Relaxed crystal structures

Tb2TeSe2 (Immm), relaxed in r2SCAN+rVV10:
{"group": "Immm", "cell": {"a": 4.24, "b": 5.648, "c": 13.352}, "sites": [["Tb", "4i", 0, 0, 0.1658], ["Te", "2b", 0, 0.5, 0.5], ["Se", "4j", 0.5, 0, 0.3094]]}

Lu2SeS2 (Immm), relaxed in r2SCAN+rVV10:
{"group": "Immm", "cell": {"a": 3.918, "b": 5.271, "c": 12.31}, "sites": [["Lu", "4i", 0, 0, 0.1618], ["Se", "2b", 0, 0.5, 0.5], ["S", "4j", 0.5, 0, 0.3086]]}

Ho2PoS2 (Immm), relaxed in r2SCAN+rVV10:
{"group": "Immm", "cell": {"a": 4.193, "b": 5.301, "c": 13.522}, "sites": [["Ho", "4i", 0, 0, 0.1693], ["Po", "2b", 0, 0.5, 0.5], ["S", "4j", 0.5, 0, 0.2965]]}
